Relaxed crystal structures

InAlO3 (P63/mmc), relaxed in r2SCANh:
{"group": "P6_3/mmc", "cell": {"a": 3.242, "c": 11.828}, "sites": [["In", "2a", 0, 0, 0], ["Al", "2c", "1/3", "2/3", 0.25], ["O", "2b", 0, 0, 0.25], ["O", "4f", "1/3", "2/3", 0.0916]]}

CuIn8Al7O24 (P-6m2), relaxed in r2SCANh:
{"group": "P-6m2", "cell": {"a": 6.527, "c": 11.733}, "sites": [["Cu", "1a", 0, 0, 0], ["Al", "3j", 0.4996, 0.5004, 0], ["Al", "1f", "2/3", "1/3", 0.5], ["Al", "3k", 0.1655, 0.8345, 0.5], ["In", "2h", "1/3", "2/3", 0.2519], ["In", "6n", 0.8321, 0.1679, 0.2483], ["O", "1c", "1/3", "2/3", 0], ["O", "3j", 0.8233, 0.1767, 0], ["O", "1d", "1/3", "2/3", 0.5], ["O", "3k", 0.8331, 0.1669, 0.5], ["O", "2g", 0, 0, 0.155], ["O", "6n", 0.4981, 0.5019, 0.1606], ["O", "2i", "2/3", "1/3", 0.3411], ["O", "6n", 0.1645, 0.8355, 0.3406]]}

AgIn8Al7O24 (P-6m2), relaxed in r2SCANh:
{"group": "P-6m2", "cell": {"a": 6.566, "c": 11.792}, "sites": [["Ag", "1a", 0, 0, 0], ["Al", "3j", 0.5, 0.5, 0], ["Al", "1f", "2/3", "1/3", 0.5], ["Al", "3k", 0.166, 0.834, 0.5], ["In", "2h", "1/3", "2/3", 0.2524], ["In", "6n", 0.8311, 0.1689, 0.2515], ["O", "1c", "1/3", "2/3", 0], ["O", "3j", 0.814, 0.186, 0], ["O", "1d", "1/3", "2/3", 0.5], ["O", "3k", 0.8328, 0.1672, 0.5], ["O", "2g", 0, 0, 0.1646], ["O", "6n", 0.4977, 0.5023, 0.1622], ["O", "2i", "2/3", "1/3", 0.3423], ["O", "6n", 0.1651, 0.8349, 0.3419]]}

AgIn8Al7O24 (P-6m2), relaxed in HSEsol:
{"group": "P-6m2", "cell": {"a": 6.531, "c": 11.725}, "sites": [["Ag", "1a", 0, 0, 0], ["Al", "3j", 0.4999, 0.5001, 0], ["Al", "1f", "2/3", "1/3", 0.5], ["Al", "3k", 0.166, 0.834, 0.5], ["In", "2h", "1/3", "2/3", 0.2525], ["In", "6n", 0.8312, 0.1688, 0.2513], ["O", "1c", "1/3", "2/3", 0], ["O", "3j", 0.815, 0.185, 0], ["O", "1d", "1/3", "2/3", 0.5], ["O", "3k", 0.8328, 0.1672, 0.5], ["O", "2g", 0, 0, 0.1638], ["O", "6n", 0.4978, 0.5022, 0.1624], ["O", "2i", "2/3", "1/3", 0.3419], ["O", "6n", 0.165, 0.835, 0.3414]]}

AgIn8GaAl6O24 (P-6m2), relaxed in r2SCANh:
{"group": "P-6m2", "cell": {"a": 6.581, "c": 11.819}, "sites": [["Ag", "1a", 0, 0, 0], ["Al", "3j", 0.4999, 0.5001, 0], ["Ga", "1f", "2/3", "1/3", 0.5], ["Al", "3k", 0.166, 0.834, 0.5], ["In", "2h", "1/3", "2/3", 0.2518], ["In", "6n", 0.8316, 0.1684, 0.2503], ["O", "1c", "1/3", "2/3", 0], ["O", "3j", 0.8141, 0.1859, 0], ["O", "1d", "1/3", "2/3", 0.5], ["O", "3k", 0.8374, 0.1626, 0.5], ["O", "2g", 0, 0, 0.1641], ["O", "6n", 0.4976, 0.5024, 0.1616], ["O", "2i", "2/3", "1/3", 0.3384], ["O", "6n", 0.1655, 0.8345, 0.3411]]}

In7Al8IrO24 (P-3m1), relaxed in r2SCANh:
{"group": "P-3m1", "cell": {"a": 6.46, "c": 11.804}, "sites": [["Ir", "1a", 0, 0, 0], ["In", "3e", 0.5, 0, 0], ["In", "1b", 0, 0, 0.5], ["In", "3f", 0.5, 0, 0.5], ["Al", "6i", 0.1653, 0.8347, 0.2489], ["Al", "2d", "1/3", "2/3", 0.752], ["O", "2c", 0, 0, 0.2548], ["O", "6i", 0.4988, 0.5012, 0.2467], ["O", "6i", 0.1598, 0.8402, 0.0891], ["O", "2d", "1/3", "2/3", 0.9095], ["O", "6i", 0.1677, 0.8323, 0.4082], ["O", "2d", "1/3", "2/3", 0.594]]}

TlIn6Al8IrO24 (P-3m1), relaxed in r2SCANh:
{"group": "P-3m1", "cell": {"a": 6.479, "c": 11.829}, "sites": [["Ir", "1a", 0, 0, 0], ["In", "3e", 0.5, 0, 0], ["Tl", "1b", 0, 0, 0.5], ["In", "3f", 0.5, 0, 0.5], ["Al", "6i", 0.1657, 0.8343, 0.2475], ["Al", "2d", "1/3", "2/3", 0.753], ["O", "2c", 0, 0, 0.2558], ["O", "6i", 0.4992, 0.5008, 0.2446], ["O", "6i", 0.1595, 0.8405, 0.0886], ["O", "2d", "1/3", "2/3", 0.9107], ["O", "6i", 0.173, 0.827, 0.4063], ["O", "2d", "1/3", "2/3", 0.595]]}

TlIn4Al6IrO18 (P-31m), relaxed in r2SCANh:
{"group": "P-31m", "cell": {"a": 5.609, "c": 11.829}, "sites": [["Ir", "1a", 0, 0, 0], ["In", "2c", "1/3", "2/3", 0], ["Tl", "1b", 0, 0, 0.5], ["In", "2d", "1/3", "2/3", 0.5], ["Al", "6k", 0.331, 0, 0.2465], ["O", "2e", 0, 0, 0.2552], ["O", "4h", "1/3", "2/3", 0.2422], ["O", "6k", 0.3178, 0, 0.0878], ["O", "6k", 0.3472, 0, 0.405]]}

TlIn4Al6IrO18 (P312), relaxed in r2SCANh:
{"group": "P312", "cell": {"a": 5.615, "c": 11.812}, "sites": [["Ir", "1a", 0, 0, 0], ["Tl", "1c", "1/3", "2/3", 0], ["In", "1e", "2/3", "1/3", 0], ["In", "1b", 0, 0, 0.5], ["In", "1d", "1/3", "2/3", 0.5], ["In", "1f", "2/3", "1/3", 0.5], ["Al", "6l", 0.3298, 0.001, 0.2497], ["O", "2g", 0, 0, 0.2572], ["O", "2h", "1/3", "2/3", 0.2446], ["O", "2i", "2/3", "1/3", 0.2475], ["O", "6l", 0.3165, 0.0122, 0.0907], ["O", "6l", 0.3356, -0.0006, 0.4083]]}

TlIn6Al8IrO24 (P2/m), relaxed in r2SCANh:
{"group": "P2/m", "cell": {"a": 5.61, "b": 6.481, "c": 11.826, "beta": 90}, "sites": [["Ir", "1a", 0, 0, 0], ["In", "1b", 0, 0.5, 0], ["In", "2j", 0.5, 0.2469, 0], ["Tl", "1c", 0, 0, 0.5], ["In", "1f", 0, 0.5, 0.5], ["In", "2l", 0.5, 0.2526, 0.5], ["Al", "2m", 0.3313, 0, 0.2477], ["Al", "2n", 0.3335, 0.5, 0.2469], ["Al", "4o", 0.8341, 0.2481, 0.2475], ["O", "2m", 0, 0, 0.256], ["O", "2n", -0.0019, 0.5, 0.2441], ["O", "4o", 0.5007, 0.2489, 0.2447], ["O", "2m", 0.3174, 0, 0.0887], ["O", "2n", 0.3356, 0.5, 0.0894], ["O", "4o", 0.8404, 0.2384, 0.0885], ["O", "2m", 0.3474, 0, 0.4061], ["O", "2n", 0.3319, 0.5, 0.4052], ["O", "4o", 0.827, 0.2603, 0.4062]]}

AgIn8GaAl6O24 (Amm2), relaxed in r2SCANh:
{"group": "Amm2", "cell": {"a": 11.814, "b": 6.576, "c": 11.415}, "sites": [["Ag", "2a", 0, 0, -0.0037], ["Ga", "2a", 0, 0, 0.4999], ["Al", "4d", 0, 0.7493, 0.7505], ["Al", "2b", 0.5, 0, 0.6667], ["Al", "2b", 0.5, 0, 0.1659], ["Al", "4e", 0.5, 0.2488, 0.9171], ["In", "4c", 0.2541, 0, 0.3332], ["In", "4c", 0.2529, 0, 0.831], ["In", "8f", 0.2522, 0.2476, 0.5849], ["O", "2a", 0, 0, 0.3292], ["O", "2a", 0, 0, 0.8128], ["O", "4d", 0, 0.2288, 0.5952], ["O", "2b", 0.5, 0, 0.3329], ["O", "2b", 0.5, 0, 0.8326], ["O", "4e", 0.5, 0.2495, 0.5837], ["O", "4c", 0.1649, 0, -0.0014], ["O", "4c", 0.1663, 0, 0.4981], ["O", "8f", 0.1632, 0.7469, 0.7518], ["O", "4c", 0.3428, 0, 0.6667], ["O", "4c", 0.3421, 0, 0.165], ["O", "8f", 0.3425, 0.2474, 0.9178]]}

AgScIn7Al7O24 (P3m1), relaxed in r2SCANh:
{"group": "P3m1", "cell": {"a": 6.559, "c": 11.752}, "sites": [["Ag", "1a", 0, 0, 0.0002], ["Al", "3d", 0.4994, 0.5006, 0.0024], ["Al", "1c", "2/3", "1/3", 0.4994], ["Al", "3d", 0.1658, 0.8342, 0.4992], ["Sc", "1b", "1/3", "2/3", 0.2593], ["In", "1b", "1/3", "2/3", 0.7511], ["In", "3d", 0.8311, 0.1689, 0.2501], ["In", "3d", 0.831, 0.169, 0.7478], ["O", "1b", "1/3", "2/3", -0.0014], ["O", "3d", 0.8138, 0.1862, 0.0041], ["O", "1b", "1/3", "2/3", 0.4957], ["O", "3d", 0.8327, 0.1673, 0.5001], ["O", "1a", 0, 0, 0.1647], ["O", "1a", 0, 0, 0.8351], ["O", "3d", 0.4925, 0.5075, 0.1645], ["O", "3d", 0.499, 0.501, 0.8391], ["O", "1c", "2/3", "1/3", 0.3412], ["O", "1c", "2/3", "1/3", 0.6574], ["O", "3d", 0.1653, 0.8347, 0.3414], ["O", "3d", 0.1664, 0.8336, 0.658]]}

AgIn8GaAl6O24 (P3m1), relaxed in r2SCANh:
{"group": "P3m1", "cell": {"a": 6.573, "c": 11.868}, "sites": [["Ag", "1a", 0, 0, 0.0012], ["Al", "3d", 0.4977, 0.5023, 0.0021], ["In", "1c", "2/3", "1/3", 0.4964], ["Al", "3d", 0.1669, 0.8331, 0.4961], ["Ga", "1b", "1/3", "2/3", 0.2483], ["In", "1b", "1/3", "2/3", 0.7493], ["In", "3d", 0.8326, 0.1674, 0.2447], ["In", "3d", 0.8326, 0.1674, 0.7519], ["O", "1b", "1/3", "2/3", -0.0054], ["O", "3d", 0.8132, 0.1868, 0.0067], ["O", "1b", "1/3", "2/3", 0.5033], ["O", "3d", 0.8486, 0.1514, 0.4943], ["O", "1a", 0, 0, 0.1641], ["O", "1a", 0, 0, 0.8383], ["O", "3d", 0.4855, 0.5145, 0.1623], ["O", "3d", 0.4986, 0.5014, 0.8407], ["O", "1c", "2/3", "1/3", 0.3231], ["O", "1c", "2/3", "1/3", 0.669], ["O", "3d", 0.1766, 0.8234, 0.3358], ["O", "3d", 0.1656, 0.8344, 0.659]]}
